Relaxed structures from a DFT study of these cases:
- an O vacancy near the interface of amorphous Al2O3 on amorphous InGa3Zn2O8
- an O vacancy with added Cl near the interface of amorphous Al2O3 on amorphous InGa3Zn2O8

They can include metastable forms and reference structures, such as a clean host or a free molecule. Learned potentials proposed many of the starting structures, and made any amorphous part.

A periodic cell (Al52Ga30In10O158Zn20), relaxed in r2SCAN:
270
Lattice="11 0 0 0 11 0 0 0 25.3497" pbc="T T T"
Ga 8.357 3.884 0.228
O 7.859 9.367 0.221
O 0.271 9.891 0.264
In 2.505 3.899 0.415
Zn 7.545 0.321 0.707
Zn 3.597 0.687 0.678
O 5.635 7.176 0.767
Ga 9.574 9.081 0.92
Ga 5.54 5.225 0.959
Ga 3.391 7.32 1.017
O 5.772 3.189 1.205
O 8.917 5.446 1.177
O 3.677 5.458 1.16
In 10.949 6.176 1.248
O 1.483 7.713 1.203
O 8.971 2.812 1.621
O 0.345 0.975 1.747
O 2.974 2.3 1.67
Zn 10.918 2.86 1.689
O 3.271 10.107 1.71
Zn 1.421 9.715 1.886
O 8.963 10.548 2.127
O 6.258 0.357 2.178
O 0.754 4.462 2.332
O 9.84 7.788 2.321
Ga 6.022 2.099 2.621
O 5.995 5.495 2.805
Zn 8.283 6.402 2.79
O 3.9 7.821 2.768
Ga 10.264 0.38 3.142
O 7.241 7.996 3.129
Zn 8.677 3.692 3.272
Ga 5.597 7.282 3.286
Ga 2.803 2.03 3.45
Ga 3.823 9.873 3.431
In 7.264 10.013 3.464
O 0.352 9.832 3.58
O 4.628 2.55 3.866
O 7.256 2.471 3.944
Zn 4.745 4.58 3.896
O 0.936 6.725 3.876
Ga 10.692 8.075 3.947
O 2.84 0.36 4.106
Ga 1.238 4.824 4.078
O 9.993 1.862 4.261
O 8.708 5.239 4.332
Zn 2.781 7.145 4.334
O 5.387 9.8 4.383
O 1.728 2.954 4.576
O 3.085 5.211 4.68
O 8.633 10.701 4.914
O 2.913 8.939 5.015
O 5.102 7.246 5.122
Zn 1.57 10.382 5.1
Ga 8.295 1.542 5.2
Ga 5.473 2.474 5.564
O 5.889 4.282 5.623
O 9.99 7.996 5.611
Zn 10.702 2.897 5.833
O 0.494 4.704 5.825
Ga 4.585 8.885 5.944
O 6.643 1.181 6.129
In 7.8 4.989 6.246
Zn 4.785 5.877 6.365
O 8.758 2.867 6.499
In 2.417 3.865 6.523
Zn 10.706 6.335 6.574
O 0.499 10.311 6.64
O 4.033 2.457 6.737
In 9.096 9.591 6.666
O 4.491 10.486 6.963
O 7.045 9.195 7.148
O 0.929 2.452 7.418
O 1.343 7.054 7.391
Ga 6.265 10.834 7.374
O 9.174 5.754 7.539
O 6.287 6.07 7.623
O 3.638 5.103 7.724
O 4.163 8.083 7.745
Ga 0.851 8.745 7.682
Zn 1.454 0.571 7.767
O 8.829 0.241 8.099
O 10.114 8.792 8.37
Ga 4.421 1.944 8.454
In 8 2.206 8.467
Ga 3.809 9.831 8.641
O 6.094 1.177 8.706
Zn 2.865 6.729 8.655
In 6.131 7.878 8.704
O 1.973 9.595 8.823
O 3.115 0.776 8.899
Ga 5.386 4.863 8.88
O 7.062 4.008 8.955
Ga 0.303 2.743 9.171
Zn 8.757 5.047 9.273
O 9.592 3.21 9.539
O 5.436 9.732 9.577
O 0.23 0.895 9.674
O 4.458 3.327 9.665
O 1.537 3.972 9.773
Ga 9.486 7.952 9.828
Ga 9.566 10.997 9.812
O 4.792 6.335 9.918
O 7.707 7.616 9.998
Zn 1.876 0.083 10.368
O 9.908 6.274 10.437
O 1.985 6.966 10.517
Zn 6.282 0.217 10.556
O 8.179 1.02 10.584
Ga 2.996 3.336 10.769
O 9.884 9.495 10.925
In 0.68 5.434 11.12
O 2.958 9.81 11.266
O 2.413 1.758 11.516
Zn 7.877 6.525 11.596
Ga 4.414 6.203 11.713
In 9.067 2.6 11.79
Ga 2.216 8.268 11.815
O 10.908 3.603 12.01
O 8.118 4.495 11.982
O 3.328 4.661 12.015
O 5.332 0.913 12.083
O 6.082 6.131 12.445
Zn 3.696 0.095 12.517
O 10.362 1.063 12.803
O 3.588 7.467 12.836
Ga 9.953 9.156 12.763
Ga 1.116 1.543 12.852
O 8.52 7.904 12.92
O 0.691 8.363 12.982
Al 6.886 4.74 13.175
O 0.714 5.71 13.243
Ga 6.246 1.715 13.445
O 5.697 3.495 13.437
O 2.017 0.058 13.517
O 8.063 1.894 13.583
Zn 3.846 4.004 13.739
Al 0.158 4.121 13.688
O 6.654 10.198 13.928
O 1.39 2.908 14.048
Ga 7.261 8.511 14.132
Al 0.748 7.103 14.276
O 9.71 10 14.373
Ga 9.417 0.911 14.553
O 9.783 4.336 14.735
O 7.412 5.546 14.703
Al 3.828 7.5 14.656
O 4.249 5.697 14.96
O 5.787 7.641 15.043
O 3.407 9.266 15.051
O 5.582 1.41 15.204
O 2.167 6.836 15.232
Al 2.037 10.451 15.151
Al 9.073 5.869 15.334
O 10.269 7.23 15.25
Al 6.532 10.929 15.501
O 3.338 3.429 15.553
Al 5.88 5.843 15.69
O 10.562 1.951 15.791
Al 1.527 2.55 15.854
Al 2.65 5.185 15.918
O 8.133 8.444 15.879
Al 9.905 8.957 15.903
O 8.173 0.352 16.017
O 2.302 0.957 16.027
O 0.677 9.603 15.992
Al 4.845 2.721 16.206
O 1.022 4.311 16.186
Al 9.829 3.498 16.433
O 5.85 4.159 16.492
O 5.748 9.816 16.584
Al 4.097 9.328 16.701
Al 6.595 8.214 16.807
O 9.005 5.14 16.947
O 8.137 2.848 16.992
O 4.219 7.654 17.099
O 6.728 6.402 17.203
Al 7.365 4.411 17.383
Al 8.089 1.208 17.556
O 2.925 10.176 17.579
O 4.391 1.941 17.682
O 2.796 5.35 17.662
Al 1.171 9.599 17.738
O 1.643 2.508 17.826
Al 2.767 0.999 17.917
O 10.252 9.085 18.078
O 10.39 3.428 18.211
Al 1.308 4.358 18.192
Al 3.009 7.018 18.202
O 1.502 7.948 18.216
O 6.632 0.613 18.348
O 9.483 0.812 18.547
O 0.21 5.716 18.533
O 7.015 8.555 18.492
O 0.983 0.171 18.597
Al 0.046 1.797 18.601
Al 7.364 6.827 18.945
Al 10.857 7.406 18.942
Al 9.571 5.038 18.957
O 7.594 4.776 19.1
O 9.105 6.843 19.115
Al 5.22 1.544 19.228
Al 6.488 10.064 19.408
Al 9.559 10.214 19.359
O 3.496 0.889 19.666
O 4.846 9.337 19.676
O 3.548 6.838 19.846
O 1.957 4.26 20.034
O 6.048 2.908 20.134
O 6.059 6.448 20.098
O 0.585 1.86 20.297
O 8.067 10.092 20.262
Al 1.098 0.107 20.49
Al 6.233 4.702 20.525
O 5.815 0.461 20.642
O 2.218 9.707 20.596
O 9.89 4.676 20.679
O 0.315 7.457 20.659
Al 5.014 7.826 20.682
Al 3.886 10.444 20.699
Al 3.021 5.48 20.812
O 10.556 10.269 20.779
Al 1.411 3.048 21.224
O 4.458 4.6 21.386
Al 6.658 1.823 21.49
Al 0.153 5.805 21.541
Al 1.844 8.12 21.54
O 6.36 8.568 21.657
O 3.7 8.216 21.927
Al 7.709 9.569 21.92
O 8.337 2.34 21.978
O 7.272 4.878 22.033
O 1.91 6.229 21.957
Al 8.957 4.21 22.144
O 2.778 2.438 22.239
O 1.117 0.35 22.29
O 0.524 3.979 22.401
O 4.017 10.929 22.5
Al 10.729 10.148 22.6
Al 4.212 3.393 22.662
O 9.196 9.046 22.739
O 9.873 6.023 22.762
O 7.198 0.09 22.881
O 5.709 2.467 22.85
Al 2.577 0.82 23.048
O 0.905 8.787 23.04
Al 8.53 1.354 23.468
Al 6.654 5.758 23.451
O 5.08 6.379 23.471
Al 4.289 7.901 23.522
Al 5.468 10.791 23.549
Al 9.326 7.456 23.552
O 10.035 0.477 23.874
O 9.322 3.77 23.943
Al 0.087 3.974 24.07
O 7.66 7.095 24.056
O 5.452 9.135 24.184
O 4.094 3.487 24.422
O 2.156 0.57 24.705
O 2.95 8.002 24.661
Al 5.759 2.606 24.767
O 6.689 4.563 24.826
Al 1.119 8.368 24.787
O 5.179 0.871 24.912
O 7.589 1.923 24.873
O 0.959 5.176 25.005
O 10.33 7.687 24.999
O 0.554 2.604 25.087
Al 6.656 8.179 25.083
Al 0.44 0.754 25.221
